Relaxed crystal structures

MgCd2Se2S (Cmc21), relaxed in r2SCAN+rVV10:
{"group": "Cmc2_1", "cell": {"a": 12.679, "b": 7.286, "c": 6.844}, "sites": [["Mg", "4a", 0, 0.153, 0], ["Cd", "8b", 0.1608, 0.3266, 0.4818], ["Se", "8b", 0.1607, 0.327, 0.869], ["S", "4a", 0, 0.1538, 0.3571]]}

MgHg2Se2S (Cmc21), relaxed in r2SCAN+rVV10:
{"group": "Cmc2_1", "cell": {"a": 12.694, "b": 7.303, "c": 6.913}, "sites": [["Mg", "4a", 0, 0.1529, 0], ["Hg", "8b", 0.1618, 0.3234, 0.4787], ["Se", "8b", 0.1592, 0.3286, 0.8652], ["S", "4a", 0, 0.15, 0.3525]]}

MgCd2Te2S (Cmc21), relaxed in r2SCAN+rVV10:
{"group": "Cmc2_1", "cell": {"a": 13.312, "b": 7.6, "c": 7.19}, "sites": [["Mg", "4a", 0, 0.1332, 0], ["Cd", "8b", 0.1546, 0.32, 0.4538], ["Te", "8b", 0.1591, 0.3237, 0.8466], ["S", "4a", 0, 0.1509, 0.3403]]}

CaCd2Se2S (Cmc21), relaxed in r2SCAN+rVV10:
{"group": "Cmc2_1", "cell": {"a": 13, "b": 7.642, "c": 7.053}, "sites": [["Ca", "4a", 0, 0.1649, 0], ["Cd", "8b", 0.1648, 0.328, 0.4815], ["Se", "8b", 0.1731, 0.3461, 0.8567], ["S", "4a", 0, 0.1728, 0.3839]]}

MgZn2Se2S (Cmc21), relaxed in r2SCAN+rVV10:
{"group": "Cmc2_1", "cell": {"a": 11.931, "b": 6.92, "c": 6.544}, "sites": [["Mg", "4a", 0, 0.1589, 0], ["Zn", "8b", 0.163, 0.3295, 0.4822], ["Se", "8b", 0.1703, 0.3382, 0.8564], ["S", "4a", 0, 0.1735, 0.3734]]}

MgCd2Te2S (Imm2), relaxed in r2SCAN+rVV10:
{"group": "Imm2", "cell": {"a": 13.327, "b": 4.419, "c": 6.177}, "sites": [["Mg", "2a", 0, 0, 0], ["Cd", "4c", 0.346, 0, 0.9342], ["Te", "4c", 0.1609, 0, 0.7123], ["S", "2b", 0, 0.5, 0.1879]]}

MgCd2Se2S (Imm2), relaxed in r2SCAN+rVV10:
{"group": "Imm2", "cell": {"a": 12.66, "b": 4.208, "c": 5.931}, "sites": [["Mg", "2a", 0, 0, 0], ["Cd", "4c", 0.3393, 0, 0.9728], ["Se", "4c", 0.1614, 0, 0.7398], ["S", "2b", 0, 0.5, 0.2158]]}

MgZn2Te2S (Imm2), relaxed in r2SCAN+rVV10:
{"group": "Imm2", "cell": {"a": 12.552, "b": 4.232, "c": 5.946}, "sites": [["Mg", "2a", 0, 0, 0], ["Zn", "4c", 0.3451, 0, 0.9346], ["Te", "4c", 0.168, 0, 0.6939], ["S", "2b", 0, 0.5, 0.2148]]}
